Relaxed crystal structures

HeLa8N8 (F-43m), relaxed in r2SCAN:
{"group": "F-43m", "cell": {"a": 10.674}, "sites": [["He", "4a", 0, 0, 0], ["La", "16e", 0.1294, 0.1294, 0.1294], ["La", "16e", 0.6284, 0.6284, 0.6284], ["N", "16e", 0.8653, 0.8653, 0.8653], ["N", "16e", 0.3663, 0.3663, 0.3663]]}

La2Ce3N6 (C2/m), relaxed in r2SCAN:
{"group": "C2/m", "cell": {"a": 6.309, "b": 10.807, "c": 6.329, "beta": 109.37}, "sites": [["La", "4g", 0, 0.1692, 0], ["Ce", "2c", 0, 0, 0.5], ["Ce", "4h", 0, 0.6639, 0.5], ["N", "4i", 0.2199, 0, 0.2936], ["N", "8j", 0.2861, 0.309, 0.2855]]}

La6Ce3N10 (C2/m), relaxed in r2SCAN:
{"group": "C2/m", "cell": {"a": 6.38, "b": 18.316, "c": 6.378, "beta": 108.91}, "sites": [["La", "4g", 0, 0.1944, 0], ["La", "4g", 0, 0.4019, 0], ["La", "4h", 0, 0.0974, 0.5], ["Ce", "4h", 0, 0.2992, 0.5], ["Ce", "2d", 0, 0.5, 0.5], ["N", "4i", 0.7084, 0, 0.2873], ["N", "8j", 0.287, 0.1153, 0.2865], ["N", "8j", 0.254, 0.3007, 0.2544]]}

La6Zr3N10 (C2/m), relaxed in r2SCAN:
{"group": "C2/m", "cell": {"a": 6.186, "b": 17.525, "c": 6.199, "beta": 107.73}, "sites": [["La", "4g", 0, 0.1947, 0], ["La", "4g", 0, 0.4038, 0], ["La", "4h", 0, 0.0968, 0.5], ["Zr", "4h", 0, 0.3035, 0.5], ["Zr", "2d", 0, 0.5, 0.5], ["N", "4i", 0.7084, 0, 0.285], ["N", "8j", 0.2978, 0.1093, 0.2962], ["N", "8j", 0.2462, 0.2939, 0.2692]]}

La6Ce3N10 (C2/m), relaxed in PBEsol:
{"group": "C2/m", "cell": {"a": 6.322, "b": 18.115, "c": 6.322, "beta": 108.85}, "sites": [["La", "4g", 0, 0.1938, 0], ["La", "4g", 0, 0.402, 0], ["La", "4h", 0, 0.0969, 0.5], ["Ce", "4h", 0, 0.2982, 0.5], ["Ce", "2d", 0, 0.5, 0.5], ["N", "4i", 0.7096, 0, 0.2851], ["N", "8j", 0.2874, 0.1147, 0.2879], ["N", "8j", 0.2535, 0.3002, 0.2539]]}

La6Ce3N10 (R3m), relaxed in r2SCAN:
{"group": "R3m", "cell": {"a": 3.757, "c": 81.681}, "sites": [["Ce", "3a", 0, 0, 0], ["Ce", "3a", 0, 0, 0.7025], ["Ce", "3a", 0, 0, 0.6305], ["La", "3a", 0, 0, 0.4065], ["La", "3a", 0, 0, 0.1107], ["La", "3a", 0, 0, 0.8149], ["La", "3a", 0, 0, 0.5192], ["La", "3a", 0, 0, 0.2234], ["La", "3a", 0, 0, 0.9276], ["N", "3a", 0, 0, 0.3559], ["N", "3a", 0, 0, 0.0514], ["N", "3a", 0, 0, 0.7553], ["N", "3a", 0, 0, 0.4595], ["N", "3a", 0, 0, 0.1637], ["N", "3a", 0, 0, 0.868], ["N", "3a", 0, 0, 0.5722], ["N", "3a", 0, 0, 0.2759], ["N", "3a", 0, 0, 0.9711], ["N", "3a", 0, 0, 0.6604]]}

La6Ce3N10 (Cm), relaxed in r2SCAN:
{"group": "Cm", "cell": {"a": 6.454, "b": 3.788, "c": 27.374, "beta": 95.69}, "sites": [["Ce", "2a", 0, 0, 0], ["Ce", "2a", 0.7045, 0, 0.1075], ["Ce", "2a", 0.6178, 0, 0.8916], ["La", "2a", 0.4074, 0, 0.2192], ["La", "2a", 0.1067, 0, 0.332], ["La", "2a", 0.8057, 0, 0.4448], ["La", "2a", 0.5051, 0, 0.5575], ["La", "2a", 0.2057, 0, 0.6702], ["La", "2a", 0.9104, 0, 0.7829], ["N", "2a", 0.3548, 0, 0.0679], ["N", "2a", 0.0542, 0, 0.1545], ["N", "2a", 0.7672, 0, 0.2659], ["N", "2a", 0.4707, 0, 0.3785], ["N", "2a", 0.1709, 0, 0.4912], ["N", "2a", 0.8704, 0, 0.604], ["N", "2a", 0.5698, 0, 0.7167], ["N", "2a", 0.2697, 0, 0.8279], ["N", "2a", 0.9642, 0, 0.9137], ["N", "2a", 0.6559, 0, 0.9815]]}

La6Ce3N10 (R-3m), relaxed in r2SCAN:
{"group": "R-3m", "cell": {"a": 3.761, "c": 81.815}, "sites": [["Ce", "3a", 0, 0, 0], ["Ce", "6c", 0, 0, 0.8153], ["La", "6c", 0, 0, 0.704], ["La", "6c", 0, 0, 0.4083], ["La", "6c", 0, 0, 0.1125], ["N", "6c", 0, 0, 0.3479], ["N", "6c", 0, 0, 0.0519], ["N", "6c", 0, 0, 0.7561], ["N", "6c", 0, 0, 0.4599], ["N", "6c", 0, 0, 0.1554]]}
